Relaxed structures: amorphous C at 3.499 g/cm³

A learned potential made each cell by melting and quenching, and DFT then relaxed it at 0 K.

A cell of the glass, at a fixed density (C100), relaxed in r2SCAN+rVV10:
100
Lattice="8.2914 0 0 0 8.2914 0 0 0 8.2914" pbc="T T T"
C 0.382 2.715 0.329
C 5.21 5.398 0.334
C 6.701 7.436 0.312
C 7.92 0.255 0.429
C 5.218 1.116 0.41
C 4.024 3.139 0.405
C 6.439 3.442 0.447
C 2.61 5.062 0.413
C 8.251 5.159 0.457
C 2.547 1.168 0.618
C 3.863 7.466 0.601
C 6.43 2.003 0.824
C 3.987 1.762 0.941
C 5.217 4.022 0.909
C 3.914 6.007 0.886
C 6.777 6.056 0.883
C 1.36 7.137 0.929
C 1.593 2.32 1.002
C 2.762 3.68 1.022
C 7.836 3.873 1.008
C 1.399 5.638 1.044
C 5.329 8.057 0.97
C 2.586 8.04 1.368
C 8.197 0.412 1.919
C 0.802 1.742 2.164
C 0.608 7.456 2.25
C 6.635 1.974 2.443
C 5.308 4.001 2.381
C 4 6.038 2.376
C 6.643 6.026 2.401
C 4.1 1.841 2.455
C 2.833 3.964 2.505
C 7.851 4.024 2.49
C 1.75 5.193 2.518
C 5.454 8.121 2.485
C 6.846 0.556 2.777
C 1.995 7.682 2.797
C 5.354 2.623 2.909
C 8.045 2.638 2.861
C 6.551 4.635 2.923
C 4.131 4.683 2.91
C 5.314 6.719 2.889
C 4.359 0.581 3.136
C 2.59 6.327 3.075
C 8.006 6.471 3.062
C 2.956 2.557 3.155
C 0.457 5.043 3.199
C 1.741 1.7 3.3
C 2.064 0.382 3.907
C 0.675 2.362 4.074
C 7.168 0.285 4.22
C 4.463 5.047 4.334
C 5.058 6.452 4.341
C 3.525 0.322 4.367
C 5.061 2.767 4.374
C 7.597 7.128 4.434
C 3.537 2.657 4.533
C 6.538 4.719 4.46
C 2.601 6.216 4.565
C 0.586 4.69 4.683
C 8.208 1.313 4.818
C 3.753 7.276 4.945
C 1.339 3.423 4.984
C 5.329 4.082 4.98
C 6.406 6.189 4.966
C 3.329 5.119 5.12
C 1.122 0.381 5.192
C 6.096 0.498 5.214
C 2.809 3.755 5.183
C 7.575 4.142 5.238
C 5.732 1.895 5.336
C 1.247 5.997 5.274
C 3.405 1.439 5.419
C 0.481 7.289 5.421
C 7.261 2.345 5.546
C 2.025 1.252 6.204
C 4.53 1.779 6.388
C 1.513 2.75 6.41
C 3.7 7.103 6.371
C 3.687 5.685 6.534
C 6.375 5.933 6.474
C 6.032 8.264 6.474
C 5.194 3.941 6.587
C 7.257 4.708 6.612
C 2.739 3.592 6.658
C 1.207 5.688 6.747
C 0.245 7.112 6.909
C 7.442 2.475 6.96
C 4.07 3.08 7.125
C 5.077 5.338 7.074
C 6.858 7.183 7.119
C 2.539 5.053 7.243
C 4.915 0.696 7.274
C 0.446 3.192 7.269
C 6.496 3.581 7.257
C 0.215 4.748 7.303
C 3.642 8.018 7.472
C 2.231 0.519 7.552
C 0.862 7.915 7.999
C 7.593 1.625 8.289

A cell of the glass, at a fixed density (C100), relaxed in r2SCAN+rVV10:
100
Lattice="8.2914 0 0 0 8.2914 0 0 0 8.2914" pbc="T T T"
C 7.74 0.659 0.238
C 4.172 5.045 0.42
C 1.764 0.552 0.513
C 1.765 2.091 0.49
C 6.792 4.302 0.591
C 1.7 4.725 0.575
C 1.691 6.241 0.572
C 4.138 0.621 0.696
C 6.644 2.843 0.714
C 7.799 2.079 0.79
C 0.31 6.691 0.83
C 5.346 2.847 0.91
C 4.119 2.168 0.965
C 5.318 4.29 0.962
C 5.282 6.831 1.009
C 5.509 8.214 1.013
C 0.437 8.205 1.094
C 2.92 8.267 1.379
C 2.617 6.678 1.615
C 3.672 5.566 1.701
C 1.554 2.57 1.863
C 1.774 4.079 1.909
C 7.2 4.86 1.927
C 7.915 6.177 2.072
C 0.061 2.387 2.207
C 6.207 0.201 2.289
C 4.891 6.173 2.257
C 3.162 4.31 2.418
C 5.767 4.92 2.372
C 3.779 2.86 2.454
C 0.278 0.007 2.654
C 2.787 0.518 2.837
C 2.579 2.014 2.826
C 7.918 3.751 2.776
C 7.279 7.423 2.76
C 0.9 4.422 3.035
C 1.939 6.62 3.006
C 8.052 1.266 3.101
C 5.385 0.873 3.156
C 0.634 5.853 3.195
C 1.606 7.985 3.426
C 4.372 6.882 3.535
C 4.1 0.165 3.57
C 4.716 3.086 3.706
C 5.776 4.186 3.652
C 3.001 4.657 3.87
C 2.999 6.135 3.95
C 2.055 2.451 4.064
C 7.131 3.685 4.054
C 1.727 3.922 4.169
C 6.855 6.983 4.178
C 7.487 1.213 4.315
C 5.375 1.912 4.264
C 8.073 6.051 4.551
C 5.332 6.468 4.573
C 4.013 4.053 4.705
C 6.808 2.388 4.795
C 5.253 4.982 4.811
C 6.944 0.007 5.031
C 4.474 0.895 4.995
C 1.671 7.698 4.992
C 1.62 1.733 5.081
C 7.876 4.56 5.095
C 2.626 6.655 5.203
C 0.976 4.005 5.435
C 0.434 6.935 5.591
C 5.613 0.191 5.708
C 2.075 0.539 5.864
C 5.149 7.097 5.925
C 1.242 2.638 6.049
C 3.633 3.702 6.118
C 3.427 1.107 6.195
C 5.803 4.75 6.218
C 7.736 7.879 6.211
C 7.09 2.719 6.318
C 7.163 4.261 6.372
C 1.343 4.76 6.63
C 2.957 6.371 6.592
C 2.907 2.509 6.67
C 5 3.556 6.671
C 0.128 2.105 6.839
C 2.836 4.816 6.808
C 0.784 6.155 6.785
C 5.744 2.418 6.886
C 5.81 6.181 6.885
C 4.115 7.194 7.011
C 0.122 0.608 7.131
C 5.564 0.887 7.061
C 1.546 0.107 7.332
C 6.936 7.094 7.283
C 4.142 0.409 7.402
C 1.84 6.866 7.449
C 7.629 4.748 7.775
C 7.961 6.211 7.822
C 0.698 4.147 7.931
C 6.427 0.099 8.112
C 0.528 2.665 8.143
C 4.816 6.256 8.064
C 3.018 2.741 8.209
C 2.99 4.306 8.196

A cell of the glass, at a fixed density (C100), relaxed in r2SCAN+rVV10:
100
Lattice="8.2914 0 0 0 8.2914 0 0 0 8.2914" pbc="T T T"
C 3.378 1.321 0.078
C 3.876 2.668 0.55
C 7.883 5.42 0.526
C 7.488 0.334 0.568
C 6.368 5.273 0.608
C 6.015 0.524 0.736
C 5.332 2.752 0.666
C 8.127 1.733 0.85
C 4.863 7.932 0.861
C 8.176 4.064 0.975
C 3.983 5.67 1.078
C 2.512 6.113 1.069
C 2.362 7.634 1.097
C 3.602 0.367 1.235
C 1.276 1.488 1.167
C 1.353 4.025 1.243
C 5.762 4.033 1.283
C 5.884 1.719 1.59
C 4.96 6.756 1.636
C 7.892 6.443 1.702
C 8.119 7.903 1.742
C 1.812 2.794 1.793
C 3.34 3.105 1.825
C 4.277 4.429 1.9
C 6.358 6.173 1.886
C 1.338 0.113 1.955
C 7.254 2.185 2.005
C 7.102 3.676 2.024
C 1.805 5.332 2.102
C 3.797 1.071 2.796
C 0.597 5.935 2.751
C 5.268 1.394 2.926
C 4.644 7.207 2.988
C 7.374 0.102 3.108
C 7.706 1.494 3.183
C 3.238 2.418 3.218
C 1.653 2.693 3.251
C 4.074 4.706 3.309
C 5.812 0.066 3.39
C 7.108 4.361 3.356
C 2.569 4.963 3.418
C 6.335 5.701 3.393
C 1.871 8.171 3.423
C 3.457 8.103 3.541
C 0.177 4.829 3.724
C 1.002 6.999 3.738
C 1.497 3.976 3.827
C 4.877 5.945 3.772
C 0.52 1.974 3.987
C 5.551 2.457 4.111
C 4.272 3.388 4.108
C 8.003 7.633 4.193
C 6.677 3.487 4.464
C 1.348 0.881 4.582
C 7.108 6.53 4.607
C 5.528 0.167 4.894
C 2.392 5.352 4.917
C 4.05 8.004 4.945
C 8.226 5.608 5.043
C 1.26 6.294 5.028
C 7.951 2.817 5.101
C 4.591 6.54 5.136
C 1.817 3.927 5.274
C 0.43 0.05 5.35
C 5.769 1.585 5.409
C 4.433 4.143 5.521
C 5.914 4.288 5.535
C 2.724 2.802 5.632
C 5.993 7.141 5.56
C 2.252 1.414 5.705
C 3.646 5.517 5.686
C 7.217 1.892 6.007
C 0.509 3.724 6.047
C 3.315 0.29 6.123
C 1.245 7.295 6.067
C 8.125 0.819 6.444
C 8.046 4.996 6.381
C 3.862 3.157 6.457
C 6.531 4.889 6.54
C 4.877 2.032 6.605
C 2.576 7.483 6.782
C 1.258 1.638 6.923
C 3.128 6.007 7.03
C 6.2 7.281 7.083
C 4.212 0.853 7.172
C 6.998 2.603 7.286
C 0.96 3.074 7.294
C 0.553 7.2 7.408
C 7.638 8.026 7.464
C 5.777 2.511 7.633
C 5.785 5.704 7.596
C 0.428 5.765 7.613
C 3.514 3.747 7.832
C 5.244 8.25 7.778
C 4.233 5.383 7.903
C 1.927 5.461 7.863
C 1.835 7.91 8.028
C 1.89 1.099 8.125
C 2.005 4.014 8.076
C 8.08 2.925 8.2

A cell of the glass, at a fixed density (C100), relaxed in r2SCAN+rVV10:
100
Lattice="8.2914 0 0 0 8.2914 0 0 0 8.2914" pbc="T T T"
C 7.786 1.525 0.075
C 4.478 7.92 0.064
C 5.322 3.827 0.178
C 6.26 1.245 0.271
C 3.833 1.91 0.367
C 5.221 2.396 0.63
C 0.885 4.654 0.592
C 6.897 5.548 0.563
C 1.784 5.889 0.552
C 2.176 0.319 0.816
C 3.659 0.5 0.911
C 2.618 2.757 0.945
C 5.088 6.885 0.886
C 3.113 5.244 0.962
C 0.033 7.747 1.198
C 6.036 4.513 1.31
C 0.157 1.854 1.396
C 1.511 7.331 1.366
C 1.697 1.645 1.487
C 4.036 6.101 1.633
C 7.403 6.602 1.569
C 6.369 0.995 1.846
C 2.877 3.99 1.931
C 0.474 4.334 2.037
C 7.845 0.667 2.084
C 5.699 2.336 2.081
C 6.013 7.069 2.073
C 7.96 3.057 2.24
C 4.96 5.053 2.218
C 6.56 3.505 2.33
C 4.075 0.203 2.375
C 5.59 0.08 2.639
C 8.075 5.738 2.656
C 3.512 7.102 2.746
C 4.086 3.942 2.811
C 1.687 3.987 2.775
C 1.924 7.225 2.778
C 2.086 1.521 2.924
C 4.523 2.515 2.91
C 3.555 1.396 3.084
C 5.614 6.026 3.064
C 0.987 6.257 3.378
C 1.463 0.276 3.508
C 8.25 0.658 3.503
C 8.288 2.442 3.634
C 1.471 2.758 3.598
C 6.905 5.57 3.654
C 6.532 4.145 3.907
C 4.419 6.573 3.861
C 5.857 0.197 4.19
C 4.249 1.98 4.256
C 3.964 4.219 4.29
C 7.33 8.106 4.512
C 7.424 3.225 4.632
C 1.166 5.908 4.637
C 3.77 5.594 4.748
C 7.173 6.443 4.833
C 1.891 0.237 4.891
C 5.35 4.257 4.949
C 5.015 7.464 4.855
C 5.365 1.37 4.991
C 1.956 2.776 4.964
C 3.421 3.013 4.987
C 2.477 5.981 5.282
C 6.452 2.295 5.415
C 1.882 1.394 5.514
C 8.274 5.664 5.523
C 2.577 7.49 5.639
C 8.124 4.112 5.715
C 5.947 6.649 5.664
C 4.973 5.511 5.788
C 7.705 0.289 5.875
C 4.038 7.862 5.915
C 1.276 3.719 5.969
C 5.439 3.301 6.106
C 7.443 1.575 6.185
C 4.656 0.848 6.393
C 3.88 3.059 6.4
C 2.176 4.997 6.456
C 2.11 1.49 6.924
C 0.174 6.164 6.97
C 7.817 7.581 7.017
C 3.64 1.782 7.109
C 7.506 3.855 7.128
C 2.319 7.342 7.088
C 6.331 7.315 7.082
C 1.242 2.732 7.159
C 6.087 3.804 7.231
C 3.069 4.092 7.239
C 8.076 2.404 7.265
C 4.641 5.744 7.289
C 3.843 7.117 7.26
C 1.607 6.113 7.371
C 5.567 0.289 7.548
C 1.677 0.277 7.731
C 7.988 5.001 7.999
C 0.121 0.108 8.09
C 4.017 4.698 8.124
C 5.85 6.254 8.059
C 1.897 3.524 8.192

A cell of the glass, at a fixed density (C100), relaxed in r2SCAN+rVV10:
100
Lattice="8.2914 0 0 0 8.2914 0 0 0 8.2914" pbc="T T T"
C 2.206 5.889 0.107
C 0.713 6.056 0.06
C 7.587 1.157 0.205
C 2.727 4.451 0.304
C 6.026 3.425 0.374
C 6.407 1.966 0.555
C 4.631 3.209 0.755
C 4.402 5.933 0.752
C 0.41 3.959 0.86
C 7.078 0.06 1.013
C 2.82 1.118 1.049
C 6.739 5.867 1.034
C 5.523 7.983 1.031
C 1.605 2.076 1.09
C 3.924 4.572 1.135
C 2.042 8.13 1.076
C 1.776 3.595 1.18
C 2.832 6.74 1.17
C 6.534 4.378 1.398
C 8.168 6.306 1.461
C 5.462 6.552 1.484
C 7.949 7.71 1.947
C 7.78 3.841 1.957
C 6.256 1.858 2.131
C 4.808 2.473 2.094
C 1.028 0.051 2.222
C 3.848 1.267 2.237
C 0.808 1.6 2.336
C 4.857 0.086 2.383
C 7.559 2.463 2.607
C 3.665 4.53 2.624
C 5.8 4.493 2.627
C 2.216 4.073 2.712
C 2.609 6.491 2.697
C 0.409 5.819 2.823
C 4.927 6.849 2.83
C 4.743 3.654 3.028
C 6.047 0.65 3.099
C 1.735 5.381 3.061
C 7.909 4.718 3.216
C 7.095 7.766 3.199
C 3.824 5.978 3.343
C 1.851 7.606 3.359
C 3.088 1.51 3.489
C 1.625 1.951 3.488
C 6.511 5.261 3.603
C 6.1 6.759 3.653
C 1.632 3.302 3.911
C 0.786 6.775 4.026
C 7.418 2.707 4.135
C 2.6 0.289 4.259
C 0.204 3.788 4.257
C 4.769 3.457 4.465
C 8.004 7.562 4.515
C 5.907 0.771 4.64
C 3.777 2.38 4.644
C 1.392 1.08 4.704
C 0.117 0.539 4.822
C 1.417 5.661 4.775
C 6.226 3.338 4.892
C 3.87 5.925 4.935
C 7.338 1.439 4.955
C 6.259 4.806 4.957
C 5.826 7.449 5.017
C 2.499 3.021 5.234
C 4.793 4.808 5.345
C 3.593 0.205 5.437
C 4.592 1.337 5.368
C 0.352 4.71 5.401
C 7.14 6.96 5.634
C 4.425 7.232 5.59
C 2.582 5.625 5.729
C 7.326 5.411 5.772
C 1.788 1.834 5.922
C 2.432 4.134 6.244
C 7.476 1.882 6.35
C 6.279 2.853 6.322
C 2.65 0.708 6.585
C 5.088 2.001 6.677
C 0.925 3.991 6.673
C 0.638 2.357 6.799
C 4.762 4.65 6.894
C 1.817 7.772 6.924
C 7.352 7.469 7.019
C 2.713 6.583 7.065
C 4.246 7.091 7.08
C 7.052 0.681 7.196
C 7.138 5.023 7.201
C 3.395 3.888 7.327
C 6.105 3.954 7.278
C 0.459 7.296 7.497
C 5.688 1.064 7.597
C 4.974 5.977 7.637
C 4.02 2.542 7.712
C 6.525 6.208 7.831
C 0.211 4.705 7.854
C 4.677 0.088 8.021
C 3.45 1.139 7.971
C 1.228 0.048 8.159
C 0.735 1.541 8.211
